Relaxed structures from a DFT study of an adlayer of SiF on Mo(111)

They can include metastable forms and reference structures, such as a clean host or a free molecule. Learned potentials proposed many of the starting structures, and made any amorphous part.

A slab (F10Mo84Si10), relaxed in rev-vdW-DF2 with the first 42 atoms held:
104
Lattice="11.7814 0 0 -5.8907 10.203 0 0 0 27.5" pbc="T T F"
Mo 9.257 0.486 6
Mo 1.683 1.943 6
Mo 5.891 3.401 6
Mo -1.683 4.859 6
Mo 2.525 6.316 6
Mo 6.732 7.774 6
Mo -0.841 9.231 6
Mo 6.732 0.972 6.909
Mo -0.841 2.429 6.909
Mo 3.366 3.887 6.909
Mo 7.574 5.344 6.909
Mo 0 6.802 6.909
Mo 4.208 8.26 6.909
Mo -3.366 9.717 6.909
Mo 0 0 7.818
Mo 4.208 1.458 7.818
Mo 8.415 2.915 7.818
Mo 0.842 4.373 7.818
Mo 5.049 5.83 7.818
Mo -2.525 7.288 7.818
Mo 1.683 8.745 7.818
Mo 9.257 0.486 8.727
Mo 1.683 1.943 8.727
Mo 5.891 3.401 8.727
Mo -1.683 4.859 8.727
Mo 2.525 6.316 8.727
Mo 6.732 7.774 8.727
Mo -0.841 9.231 8.727
Mo 6.732 0.972 9.636
Mo -0.841 2.429 9.636
Mo 3.366 3.887 9.636
Mo 7.574 5.344 9.636
Mo 0 6.802 9.636
Mo 4.208 8.26 9.636
Mo -3.366 9.717 9.636
Mo 0 0 10.545
Mo 4.208 1.458 10.545
Mo 8.415 2.915 10.545
Mo 0.842 4.373 10.545
Mo 5.049 5.83 10.545
Mo -2.525 7.288 10.545
Mo 1.683 8.745 10.545
Mo 9.26 0.494 11.455
Mo 1.685 1.94 11.464
Mo 5.886 3.397 11.481
Mo -1.681 4.859 11.488
Mo 2.52 6.317 11.468
Mo 6.731 7.763 11.458
Mo -0.835 9.244 11.465
Mo -3.36 9.709 12.336
Mo 6.736 0.967 12.388
Mo -0.843 2.432 12.37
Mo 3.358 3.876 12.396
Mo 7.567 5.345 12.369
Mo 0.002 6.808 12.368
Mo 4.219 8.256 12.363
Mo 4.203 1.463 13.349
Mo 8.414 2.917 13.321
Mo 0.849 4.373 13.315
Mo 5.03 5.81 13.319
Mo -2.517 7.286 13.303
Mo 1.696 8.766 13.306
Mo 5.877 10.187 13.291
Mo 9.272 0.485 14.113
Mo 1.661 1.957 14.122
Mo 5.875 3.387 14.132
Mo 2.52 6.311 14.11
Mo 6.749 7.756 14.128
Mo -0.829 9.209 14.122
Mo -1.697 4.887 14.169
Mo -3.446 9.73 15.009
Mo -0.833 2.38 15.103
Mo 7.546 5.344 15.117
Mo 0.056 6.846 15.121
Mo 4.216 8.266 15.139
Mo 6.748 0.996 15.239
Mo 3.395 3.895 15.395
Mo 4.14 1.31 15.934
Mo 8.458 2.946 15.92
Mo 0.775 4.407 15.9
Mo 5.011 5.827 15.882
Mo 1.808 8.823 15.908
Mo 5.925 10.102 15.931
Mo -2.491 7.3 16.012
Si 9.172 0.547 16.667
Si 1.793 2.205 16.662
Si 5.779 3.193 16.692
Si 2.57 6.159 16.683
Si 6.823 7.827 16.679
Si -0.737 9.229 16.674
Si -1.218 3.532 17.36
Si 8.704 5.141 17.379
Si -0.746 5.936 17.379
Si -2.964 9.376 17.448
F 10.402 0.31 17.819
F 5.986 6.838 17.79
F 0.454 8.929 17.849
F 1.311 1.605 18.103
F 2.447 6.683 18.216
F 5.925 3.444 18.288
F -1.046 2.969 18.857
F 8.132 5.255 18.877
F -0.362 6.371 18.879
F -3.269 9.577 19.007

A slab (F12Mo84Si12), relaxed in rev-vdW-DF2 with the first 42 atoms held:
108
Lattice="11.7814 0 0 -5.8907 10.203 0 0 0 27.5" pbc="T T F"
Mo 9.257 0.486 6
Mo 1.683 1.943 6
Mo 5.891 3.401 6
Mo -1.683 4.859 6
Mo 2.525 6.316 6
Mo 6.732 7.774 6
Mo -0.841 9.231 6
Mo 6.732 0.972 6.909
Mo -0.841 2.429 6.909
Mo 3.366 3.887 6.909
Mo 7.574 5.344 6.909
Mo 0 6.802 6.909
Mo 4.208 8.26 6.909
Mo -3.366 9.717 6.909
Mo 0 0 7.818
Mo 4.208 1.458 7.818
Mo 8.415 2.915 7.818
Mo 0.842 4.373 7.818
Mo 5.049 5.83 7.818
Mo -2.525 7.288 7.818
Mo 1.683 8.745 7.818
Mo 9.257 0.486 8.727
Mo 1.683 1.943 8.727
Mo 5.891 3.401 8.727
Mo -1.683 4.859 8.727
Mo 2.525 6.316 8.727
Mo 6.732 7.774 8.727
Mo -0.841 9.231 8.727
Mo 6.732 0.972 9.636
Mo -0.841 2.429 9.636
Mo 3.366 3.887 9.636
Mo 7.574 5.344 9.636
Mo 0 6.802 9.636
Mo 4.208 8.26 9.636
Mo -3.366 9.717 9.636
Mo 0 0 10.545
Mo 4.208 1.458 10.545
Mo 8.415 2.915 10.545
Mo 0.842 4.373 10.545
Mo 5.049 5.83 10.545
Mo -2.525 7.288 10.545
Mo 1.683 8.745 10.545
Mo 9.251 0.502 11.458
Mo 1.691 1.944 11.478
Mo 5.888 3.393 11.48
Mo -1.679 4.858 11.501
Mo 2.514 6.301 11.457
Mo 6.751 7.773 11.46
Mo -0.844 9.242 11.479
Mo 4.208 8.258 12.312
Mo 6.716 0.977 12.367
Mo -0.839 2.436 12.383
Mo 3.372 3.866 12.365
Mo 7.579 5.338 12.384
Mo -0.008 6.802 12.383
Mo -3.353 9.728 12.366
Mo 8.407 2.928 13.326
Mo 0.835 4.352 13.328
Mo 5.05 5.833 13.28
Mo -2.504 7.287 13.322
Mo 1.687 8.743 13.28
Mo 5.89 10.201 13.283
Mo 4.209 1.457 13.378
Mo 9.241 0.507 14.079
Mo 2.514 6.289 14.074
Mo 6.761 7.776 14.08
Mo 1.696 1.953 14.163
Mo 5.893 3.386 14.166
Mo -1.685 4.863 14.216
Mo -0.854 9.238 14.163
Mo 4.209 8.263 15.018
Mo 6.789 0.862 15.15
Mo 3.438 3.986 15.146
Mo 7.536 5.44 15.147
Mo -3.48 9.729 15.144
Mo -0.899 2.348 15.154
Mo 0.107 6.789 15.15
Mo 5.004 5.999 15.888
Mo 1.849 8.702 15.892
Mo 5.764 10.087 15.894
Mo 8.316 3.012 16.016
Mo 0.81 4.239 16.015
Mo -2.393 7.333 16.015
Mo 4.206 1.457 16.134
Si 9.191 0.653 16.645
Si 2.425 6.177 16.637
Si 6.912 7.755 16.638
Si 1.502 1.731 16.701
Si 5.806 3.67 16.702
Si -0.568 9.182 16.7
Si -1.29 3.499 17.402
Si 8.72 5.204 17.398
Si -0.7 5.883 17.4
Si 6.538 1.685 17.503
Si 2.845 3.366 17.501
Si -2.659 9.521 17.501
F 0.638 0.839 17.875
F 5.459 4.866 17.871
F 0.636 8.873 17.872
F 9.346 0.319 18.23
F 2.612 6.492 18.223
F 6.521 7.777 18.218
F -1.088 2.927 18.892
F 8.123 5.317 18.888
F -0.304 6.34 18.891
F 6.687 1.241 19.031
F 3.156 3.715 19.029
F -3.114 9.623 19.029

A slab (F12Mo84Si12), relaxed in rev-vdW-DF2 with the first 42 atoms held:
108
Lattice="11.7814 0 0 -5.8907 10.203 0 0 0 27.5" pbc="T T F"
Mo 9.257 0.486 6
Mo 1.683 1.943 6
Mo 5.891 3.401 6
Mo -1.683 4.859 6
Mo 2.525 6.316 6
Mo 6.732 7.774 6
Mo -0.841 9.231 6
Mo 6.732 0.972 6.909
Mo -0.841 2.429 6.909
Mo 3.366 3.887 6.909
Mo 7.574 5.344 6.909
Mo 0 6.802 6.909
Mo 4.208 8.26 6.909
Mo -3.366 9.717 6.909
Mo 0 0 7.818
Mo 4.208 1.458 7.818
Mo 8.415 2.915 7.818
Mo 0.842 4.373 7.818
Mo 5.049 5.83 7.818
Mo -2.525 7.288 7.818
Mo 1.683 8.745 7.818
Mo 9.257 0.486 8.727
Mo 1.683 1.943 8.727
Mo 5.891 3.401 8.727
Mo -1.683 4.859 8.727
Mo 2.525 6.316 8.727
Mo 6.732 7.774 8.727
Mo -0.841 9.231 8.727
Mo 6.732 0.972 9.636
Mo -0.841 2.429 9.636
Mo 3.366 3.887 9.636
Mo 7.574 5.344 9.636
Mo 0 6.802 9.636
Mo 4.208 8.26 9.636
Mo -3.366 9.717 9.636
Mo 0 0 10.545
Mo 4.208 1.458 10.545
Mo 8.415 2.915 10.545
Mo 0.842 4.373 10.545
Mo 5.049 5.83 10.545
Mo -2.525 7.288 10.545
Mo 1.683 8.745 10.545
Mo 9.247 0.491 11.463
Mo 1.681 1.947 11.465
Mo 5.899 3.414 11.458
Mo -1.682 4.854 11.486
Mo 2.522 6.31 11.473
Mo 6.738 7.77 11.466
Mo -0.833 9.225 11.469
Mo 6.724 0.972 12.38
Mo -0.834 2.432 12.371
Mo 3.366 3.871 12.377
Mo 7.56 5.341 12.367
Mo 0.001 6.803 12.369
Mo 4.219 8.257 12.369
Mo -3.364 9.71 12.378
Mo 5.884 10.195 13.249
Mo 4.216 1.461 13.253
Mo 8.423 2.924 13.305
Mo 0.824 4.358 13.334
Mo 5.044 5.844 13.317
Mo -2.511 7.273 13.296
Mo 1.685 8.746 13.318
Mo 9.27 0.496 14.099
Mo 5.865 3.389 14.131
Mo 2.532 6.301 14.097
Mo -0.845 9.223 14.15
Mo 1.689 1.943 14.169
Mo -1.69 4.885 14.187
Mo 6.733 7.771 14.164
Mo -3.36 9.709 15.041
Mo -0.851 2.375 15.135
Mo 3.373 3.96 15.132
Mo 7.533 5.353 15.079
Mo 0.064 6.782 15.147
Mo 6.791 0.971 15.162
Mo 4.147 8.242 15.18
Mo 4.231 1.454 15.917
Mo 8.379 2.959 15.895
Mo 5.016 5.82 15.935
Mo 1.716 8.741 15.886
Mo -5.889 10.198 15.921
Mo 0.769 4.373 15.955
Mo -2.515 7.264 16.082
Si 9.345 0.483 16.695
Si 1.791 1.793 16.701
Si 5.935 3.124 16.703
Si 2.533 6.303 16.681
Si 6.845 7.957 16.708
Si -0.979 9.286 16.688
Si -1.32 3.496 17.354
Si 8.629 5.09 17.374
Si -0.785 5.897 17.41
F 1.552 3.069 17.813
F 5.489 4.346 17.785
F 5.955 6.99 17.781
F 0.322 9.023 17.77
Si 3.592 0.679 18.143
Si -4.866 10.05 18.143
Si -2.91 8.507 18.226
F 9.046 0.446 18.294
F 2.491 6.34 18.305
F -1.058 2.882 18.82
F 8.024 5.201 18.863
F -0.372 6.323 18.906
F 0.509 0.068 19.642
F 3.863 1.218 19.628
F -2.762 7.956 19.724

A slab (F12Mo84Si12), relaxed in rev-vdW-DF2 with the first 42 atoms held:
108
Lattice="11.7814 0 0 -5.8907 10.203 0 0 0 27.5" pbc="T T F"
Mo 9.257 0.486 6
Mo 1.683 1.943 6
Mo 5.891 3.401 6
Mo -1.683 4.859 6
Mo 2.525 6.316 6
Mo 6.732 7.774 6
Mo -0.841 9.231 6
Mo 6.732 0.972 6.909
Mo -0.841 2.429 6.909
Mo 3.366 3.887 6.909
Mo 7.574 5.344 6.909
Mo 0 6.802 6.909
Mo 4.208 8.26 6.909
Mo -3.366 9.717 6.909
Mo 0 0 7.818
Mo 4.208 1.458 7.818
Mo 8.415 2.915 7.818
Mo 0.842 4.373 7.818
Mo 5.049 5.83 7.818
Mo -2.525 7.288 7.818
Mo 1.683 8.745 7.818
Mo 9.257 0.486 8.727
Mo 1.683 1.943 8.727
Mo 5.891 3.401 8.727
Mo -1.683 4.859 8.727
Mo 2.525 6.316 8.727
Mo 6.732 7.774 8.727
Mo -0.841 9.231 8.727
Mo 6.732 0.972 9.636
Mo -0.841 2.429 9.636
Mo 3.366 3.887 9.636
Mo 7.574 5.344 9.636
Mo 0 6.802 9.636
Mo 4.208 8.26 9.636
Mo -3.366 9.717 9.636
Mo 0 0 10.545
Mo 4.208 1.458 10.545
Mo 8.415 2.915 10.545
Mo 0.842 4.373 10.545
Mo 5.049 5.83 10.545
Mo -2.525 7.288 10.545
Mo 1.683 8.745 10.545
Mo 9.253 0.486 11.484
Mo 1.682 1.945 11.466
Mo 5.89 3.402 11.484
Mo -1.682 4.852 11.46
Mo 2.532 6.317 11.469
Mo 6.731 7.777 11.463
Mo -0.84 9.243 11.456
Mo 6.741 0.956 12.361
Mo -0.836 2.426 12.379
Mo 3.354 3.879 12.374
Mo 7.564 5.348 12.37
Mo -0.006 6.815 12.364
Mo 4.219 8.258 12.361
Mo -3.369 9.726 12.372
Mo -2.517 7.292 13.25
Mo 4.21 1.471 13.313
Mo 8.403 2.913 13.298
Mo 0.838 4.373 13.305
Mo 5.07 5.822 13.33
Mo 1.686 8.736 13.309
Mo 5.87 10.2 13.304
Mo -1.698 4.875 14.09
Mo 2.531 6.331 14.091
Mo 6.722 7.777 14.14
Mo -0.839 9.213 14.14
Mo 9.287 0.474 14.185
Mo 1.66 1.933 14.169
Mo 5.874 3.395 14.173
Mo -3.372 9.732 15.048
Mo 6.766 0.933 15.059
Mo 3.354 3.945 15.145
Mo -0.866 2.461 15.155
Mo 7.635 5.366 15.158
Mo 0.037 6.766 15.185
Mo 4.184 8.216 15.154
Mo 8.384 2.898 15.893
Mo 0.819 4.414 15.857
Mo -2.532 7.348 15.92
Mo 1.73 8.771 15.939
Mo 11.763 0.005 16.047
Mo 4.214 1.455 15.968
Mo 5.092 5.735 15.973
Si 1.771 1.85 16.686
Si -1.715 4.999 16.687
Si 2.479 6.286 16.654
Si 6.812 7.877 16.654
Si -0.982 9.28 16.664
Si 9.921 1.515 17.369
Si 6.429 1.961 17.355
Si 4.537 3.575 17.401
Si 6.874 4.362 17.37
Si 3.745 9.38 17.412
F 1.279 3.111 17.737
F 5.913 7.059 17.843
F 0.325 8.995 17.752
Si -2.845 8.402 18.14
Si -4.495 10.085 18.15
F -1.567 4.822 18.29
F 2.57 6.305 18.272
F 6.634 1.368 18.84
F 10.361 2.002 18.841
F 7.258 4.866 18.848
F 3.951 3.702 18.893
F 3.991 8.778 18.888
F 0.902 0.315 19.612
F -2.4 7.866 19.581

A slab (F12Mo84Si12), relaxed in rev-vdW-DF2 with the first 42 atoms held:
108
Lattice="11.7814 0 0 -5.8907 10.203 0 0 0 27.5" pbc="T T F"
Mo 9.257 0.486 6
Mo 1.683 1.943 6
Mo 5.891 3.401 6
Mo -1.683 4.859 6
Mo 2.525 6.316 6
Mo 6.732 7.774 6
Mo -0.841 9.231 6
Mo 6.732 0.972 6.909
Mo -0.841 2.429 6.909
Mo 3.366 3.887 6.909
Mo 7.574 5.344 6.909
Mo 0 6.802 6.909
Mo 4.208 8.26 6.909
Mo -3.366 9.717 6.909
Mo 0 0 7.818
Mo 4.208 1.458 7.818
Mo 8.415 2.915 7.818
Mo 0.842 4.373 7.818
Mo 5.049 5.83 7.818
Mo -2.525 7.288 7.818
Mo 1.683 8.745 7.818
Mo 9.257 0.486 8.727
Mo 1.683 1.943 8.727
Mo 5.891 3.401 8.727
Mo -1.683 4.859 8.727
Mo 2.525 6.316 8.727
Mo 6.732 7.774 8.727
Mo -0.841 9.231 8.727
Mo 6.732 0.972 9.636
Mo -0.841 2.429 9.636
Mo 3.366 3.887 9.636
Mo 7.574 5.344 9.636
Mo 0 6.802 9.636
Mo 4.208 8.26 9.636
Mo -3.366 9.717 9.636
Mo 0 0 10.545
Mo 4.208 1.458 10.545
Mo 8.415 2.915 10.545
Mo 0.842 4.373 10.545
Mo 5.049 5.83 10.545
Mo -2.525 7.288 10.545
Mo 1.683 8.745 10.545
Mo 9.247 0.491 11.463
Mo 1.682 1.947 11.465
Mo 5.899 3.414 11.458
Mo -1.682 4.854 11.486
Mo 2.522 6.31 11.473
Mo 6.738 7.77 11.466
Mo -0.833 9.225 11.469
Mo 6.724 0.972 12.38
Mo -0.834 2.432 12.372
Mo 3.366 3.871 12.377
Mo 7.56 5.341 12.367
Mo 0.001 6.803 12.369
Mo 4.219 8.257 12.369
Mo -3.363 9.71 12.379
Mo 5.884 10.194 13.249
Mo 4.216 1.461 13.253
Mo 8.423 2.924 13.305
Mo 0.825 4.357 13.333
Mo 5.044 5.844 13.318
Mo -2.511 7.273 13.296
Mo 1.684 8.746 13.318
Mo 9.27 0.496 14.098
Mo 5.865 3.389 14.132
Mo 2.531 6.301 14.097
Mo 1.689 1.943 14.169
Mo -1.689 4.885 14.187
Mo 6.733 7.771 14.164
Mo -0.845 9.223 14.151
Mo -3.36 9.708 15.041
Mo -0.851 2.374 15.135
Mo 3.373 3.961 15.133
Mo 7.532 5.353 15.078
Mo 0.064 6.781 15.147
Mo 6.792 0.97 15.163
Mo 4.148 8.242 15.179
Mo 4.23 1.454 15.919
Mo 8.379 2.959 15.895
Mo 5.015 5.821 15.936
Mo 1.715 8.739 15.885
Mo 5.892 10.197 15.92
Mo 0.77 4.371 15.956
Mo -2.516 7.263 16.082
Si 9.339 0.482 16.696
Si 1.789 1.791 16.701
Si 5.932 3.124 16.701
Si 2.532 6.296 16.681
Si 6.844 7.956 16.707
Si -0.98 9.285 16.688
Si -1.322 3.493 17.354
Si 8.629 5.088 17.372
Si -0.785 5.894 17.409
F 1.547 3.067 17.815
F 5.495 4.339 17.793
F 5.955 6.987 17.782
F 0.321 9.019 17.769
Si 3.591 0.68 18.144
Si -4.866 10.048 18.144
Si -2.913 8.507 18.224
F 9.046 0.44 18.295
F 2.49 6.34 18.305
F -1.06 2.881 18.82
F 8.026 5.202 18.862
F -0.373 6.321 18.905
F 0.506 0.062 19.643
F 3.86 1.22 19.63
F -2.761 7.957 19.723

A slab (F14Mo84Si14), relaxed in rev-vdW-DF2 with the first 42 atoms held:
112
Lattice="11.7814 0 0 -5.8907 10.203 0 0 0 27.5" pbc="T T F"
Mo 9.257 0.486 6
Mo 1.683 1.943 6
Mo 5.891 3.401 6
Mo -1.683 4.859 6
Mo 2.525 6.316 6
Mo 6.732 7.774 6
Mo -0.841 9.231 6
Mo 6.732 0.972 6.909
Mo -0.841 2.429 6.909
Mo 3.366 3.887 6.909
Mo 7.574 5.344 6.909
Mo 0 6.802 6.909
Mo 4.208 8.26 6.909
Mo -3.366 9.717 6.909
Mo 0 0 7.818
Mo 4.208 1.458 7.818
Mo 8.415 2.915 7.818
Mo 0.842 4.373 7.818
Mo 5.049 5.83 7.818
Mo -2.525 7.288 7.818
Mo 1.683 8.745 7.818
Mo 9.257 0.486 8.727
Mo 1.683 1.943 8.727
Mo 5.891 3.401 8.727
Mo -1.683 4.859 8.727
Mo 2.525 6.316 8.727
Mo 6.732 7.774 8.727
Mo -0.841 9.231 8.727
Mo 6.732 0.972 9.636
Mo -0.841 2.429 9.636
Mo 3.366 3.887 9.636
Mo 7.574 5.344 9.636
Mo 0 6.802 9.636
Mo 4.208 8.26 9.636
Mo -3.366 9.717 9.636
Mo 0 0 10.545
Mo 4.208 1.458 10.545
Mo 8.415 2.915 10.545
Mo 0.842 4.373 10.545
Mo 5.049 5.83 10.545
Mo -2.525 7.288 10.545
Mo 1.683 8.745 10.545
Mo 9.261 0.489 11.474
Mo 1.674 1.942 11.476
Mo 5.891 3.405 11.478
Mo -1.684 4.853 11.467
Mo 2.535 6.315 11.457
Mo 6.743 7.769 11.476
Mo -0.845 9.242 11.459
Mo 6.731 0.96 12.349
Mo 0.002 6.805 12.337
Mo -0.837 2.436 12.386
Mo 3.355 3.881 12.374
Mo 7.575 5.345 12.384
Mo 4.232 8.247 12.362
Mo -3.379 9.722 12.391
Mo 4.187 1.479 13.287
Mo 8.412 2.908 13.28
Mo 0.833 4.371 13.299
Mo 5.08 5.81 13.325
Mo -2.502 7.29 13.274
Mo 1.708 8.761 13.275
Mo 5.877 10.193 13.295
Mo -1.689 4.872 14.135
Mo 2.537 6.315 14.08
Mo -0.865 9.244 14.136
Mo 9.277 0.474 14.163
Mo 1.663 1.954 14.188
Mo 5.861 3.382 14.168
Mo 6.748 7.763 14.19
Mo 6.722 0.916 15.042
Mo 0.106 6.867 15.024
Mo 4.179 8.203 15.128
Mo -3.377 9.709 15.065
Mo -0.865 2.434 15.167
Mo 3.33 3.945 15.156
Mo 7.662 5.363 15.151
Mo 8.334 2.847 15.874
Mo 0.722 4.461 15.949
Mo 5.111 5.745 15.943
Mo 1.712 8.789 15.902
Mo 5.813 10.193 16.038
Mo 4.199 1.498 16.065
Mo -2.385 7.216 16.061
Si 2.588 6.236 16.613
Si 1.672 1.788 16.717
Si 6.925 7.897 16.719
Si -1.057 9.316 16.682
Si -1.903 4.516 16.886
Si 9.811 1.425 17.338
Si 6.439 1.974 17.348
Si 4.529 3.642 17.404
Si 6.856 4.361 17.355
Si -0.418 6.262 17.396
Si 3.723 9.295 17.391
F 0.292 9.09 17.719
F 1.277 3.03 17.804
F 5.918 7.038 17.791
Si 3.407 0.565 18.225
F 2.613 6.35 18.23
Si -2.872 8.311 18.214
Si -4.797 9.989 18.201
F -2.012 4.385 18.524
F 6.641 1.398 18.84
F 10.291 1.81 18.835
F 7.166 4.891 18.841
F 3.953 3.814 18.896
F -0.078 6.638 18.91
F 3.959 8.708 18.871
F 3.801 0.993 19.717
F -2.777 7.781 19.72
F -5.327 10.001 19.71

A slab (F14Mo84Si14), relaxed in rev-vdW-DF2 with the first 42 atoms held:
112
Lattice="11.7814 0 0 -5.8907 10.203 0 0 0 27.5" pbc="T T F"
Mo 9.257 0.486 6
Mo 1.683 1.943 6
Mo 5.891 3.401 6
Mo -1.683 4.859 6
Mo 2.525 6.316 6
Mo 6.732 7.774 6
Mo -0.841 9.231 6
Mo 6.732 0.972 6.909
Mo -0.841 2.429 6.909
Mo 3.366 3.887 6.909
Mo 7.574 5.344 6.909
Mo 0 6.802 6.909
Mo 4.208 8.26 6.909
Mo -3.366 9.717 6.909
Mo 0 0 7.818
Mo 4.208 1.458 7.818
Mo 8.415 2.915 7.818
Mo 0.842 4.373 7.818
Mo 5.049 5.83 7.818
Mo -2.525 7.288 7.818
Mo 1.683 8.745 7.818
Mo 9.257 0.486 8.727
Mo 1.683 1.943 8.727
Mo 5.891 3.401 8.727
Mo -1.683 4.859 8.727
Mo 2.525 6.316 8.727
Mo 6.732 7.774 8.727
Mo -0.841 9.231 8.727
Mo 6.732 0.972 9.636
Mo -0.841 2.429 9.636
Mo 3.366 3.887 9.636
Mo 7.574 5.344 9.636
Mo 0 6.802 9.636
Mo 4.208 8.26 9.636
Mo -3.366 9.717 9.636
Mo 0 0 10.545
Mo 4.208 1.458 10.545
Mo 8.415 2.915 10.545
Mo 0.842 4.373 10.545
Mo 5.049 5.83 10.545
Mo -2.525 7.288 10.545
Mo 1.683 8.745 10.545
Mo 9.251 0.494 11.478
Mo 1.681 1.949 11.457
Mo 5.896 3.388 11.469
Mo -1.686 4.866 11.487
Mo 2.513 6.32 11.461
Mo 6.742 7.774 11.451
Mo -0.832 9.223 11.476
Mo -3.362 9.712 12.337
Mo 6.732 0.971 12.392
Mo -0.847 2.428 12.361
Mo 3.372 3.88 12.372
Mo 7.577 5.336 12.381
Mo 0.005 6.814 12.379
Mo 4.207 8.25 12.352
Mo 5.049 5.813 13.226
Mo 11.759 0.002 13.274
Mo 4.204 1.432 13.279
Mo 8.411 2.918 13.321
Mo 0.825 4.386 13.29
Mo -2.521 7.277 13.314
Mo 1.704 8.763 13.328
Mo 1.684 1.958 14.125
Mo 2.516 6.306 14.136
Mo 6.726 7.753 14.1
Mo 9.254 0.484 14.167
Mo 5.882 3.366 14.164
Mo -1.659 4.884 14.191
Mo -0.85 9.248 14.154
Mo -3.5 9.703 15.032
Mo -0.859 2.395 15.073
Mo 3.361 3.842 15.058
Mo 0.02 6.871 15.138
Mo 4.276 8.242 15.134
Mo 6.752 0.94 15.246
Mo 7.553 5.366 15.158
Mo 11.752 0.021 15.908
Mo 8.458 2.954 15.91
Mo 4.992 5.756 15.895
Mo 1.873 8.8 15.941
Mo 4.122 1.315 16.046
Mo -2.467 7.34 15.983
Mo 0.806 4.386 16.062
Si 1.744 2.112 16.661
Si 5.732 3.323 16.714
Si 2.563 6.148 16.669
Si 6.652 7.524 16.665
Si -0.494 9.258 16.811
Si 8.278 0.906 17.381
Si -1.282 3.472 17.37
Si 8.714 5.171 17.385
Si -0.771 5.93 17.402
Si 4.01 9.415 17.397
Si -2.753 9.461 17.397
F 0.829 1.128 17.732
F 2.025 7.316 17.781
Si 4.326 5.151 18.14
Si 3.735 2.388 18.199
F 6.461 3.252 18.205
F 6.692 7.872 18.249
Si 2.067 4.139 18.252
F 0.032 9.069 18.353
F 4.103 8.683 18.828
F 7.735 0.962 18.897
F -1.078 2.888 18.859
F 8.115 5.316 18.868
F -0.412 6.356 18.909
F -3.18 9.672 18.925
F 4.82 5.46 19.625
F 4.109 1.974 19.695
F 1.451 4.275 19.724

A slab (F14Mo84Si14), relaxed in rev-vdW-DF2 with the first 42 atoms held:
112
Lattice="11.7814 0 0 -5.8907 10.203 0 0 0 27.5" pbc="T T F"
Mo 9.257 0.486 6
Mo 1.683 1.943 6
Mo 5.891 3.401 6
Mo -1.683 4.859 6
Mo 2.525 6.316 6
Mo 6.732 7.774 6
Mo -0.841 9.231 6
Mo 6.732 0.972 6.909
Mo -0.841 2.429 6.909
Mo 3.366 3.887 6.909
Mo 7.574 5.344 6.909
Mo 0 6.802 6.909
Mo 4.208 8.26 6.909
Mo -3.366 9.717 6.909
Mo 0 0 7.818
Mo 4.208 1.458 7.818
Mo 8.415 2.915 7.818
Mo 0.842 4.373 7.818
Mo 5.049 5.83 7.818
Mo -2.525 7.288 7.818
Mo 1.683 8.745 7.818
Mo 9.257 0.486 8.727
Mo 1.683 1.943 8.727
Mo 5.891 3.401 8.727
Mo -1.683 4.859 8.727
Mo 2.525 6.316 8.727
Mo 6.732 7.774 8.727
Mo -0.841 9.231 8.727
Mo 6.732 0.972 9.636
Mo -0.841 2.429 9.636
Mo 3.366 3.887 9.636
Mo 7.574 5.344 9.636
Mo 0 6.802 9.636
Mo 4.208 8.26 9.636
Mo -3.366 9.717 9.636
Mo 0 0 10.545
Mo 4.208 1.458 10.545
Mo 8.415 2.915 10.545
Mo 0.842 4.373 10.545
Mo 5.049 5.83 10.545
Mo -2.525 7.288 10.545
Mo 1.683 8.745 10.545
Mo 9.257 0.484 11.477
Mo 1.671 1.941 11.466
Mo 5.893 3.408 11.475
Mo -1.686 4.856 11.467
Mo 2.535 6.322 11.459
Mo 6.738 7.769 11.481
Mo -0.84 9.237 11.463
Mo 0.005 6.809 12.338
Mo 6.721 0.974 12.359
Mo -0.837 2.44 12.367
Mo 3.356 3.883 12.363
Mo 7.574 5.34 12.391
Mo 4.23 8.248 12.375
Mo -3.375 9.71 12.387
Mo 4.186 1.481 13.263
Mo 8.41 2.907 13.278
Mo 0.836 4.38 13.288
Mo 5.077 5.814 13.334
Mo -2.507 7.288 13.279
Mo 1.706 8.774 13.3
Mo 5.873 10.191 13.298
Mo -1.687 4.876 14.134
Mo 2.536 6.315 14.084
Mo -0.858 9.239 14.142
Mo 9.278 0.475 14.164
Mo 1.664 1.947 14.165
Mo 5.872 3.373 14.17
Mo 6.746 7.759 14.193
Mo 0.099 6.853 15.029
Mo 6.658 0.967 15.078
Mo -0.834 2.467 15.104
Mo 3.326 3.949 15.141
Mo -3.364 9.712 15.063
Mo 7.632 5.342 15.178
Mo 4.172 8.206 15.151
Mo 8.394 2.836 15.872
Mo 0.732 4.449 15.941
Mo 5.11 5.72 15.947
Mo 1.717 8.819 15.927
Mo 4.152 1.488 16.001
Mo -2.399 7.214 16.055
Mo 5.835 10.195 16.065
Si 2.575 6.266 16.612
Si 1.695 1.777 16.701
Si 6.907 7.851 16.718
Si -1.036 9.328 16.693
Si -2.014 4.589 16.929
Si 7.819 0.879 17.348
Si 6.781 4.074 17.331
Si 10.14 1.58 17.361
Si 4.5 3.531 17.395
Si -0.412 6.219 17.392
Si 3.768 9.374 17.404
F 1.27 3.025 17.774
F 5.918 6.997 17.807
F 0.202 8.925 17.804
Si 3.482 0.61 18.202
F 2.637 6.372 18.228
Si -2.887 8.305 18.201
Si -4.734 9.964 18.21
F -2.112 4.455 18.566
F 7.188 0.959 18.828
F 3.839 3.811 18.84
F 7.061 4.655 18.813
F 10.581 1.973 18.857
F -0.09 6.537 18.922
F 3.91 8.833 18.91
F 3.91 0.978 19.699
F -2.72 7.811 19.714
F -5.28 10.013 19.713
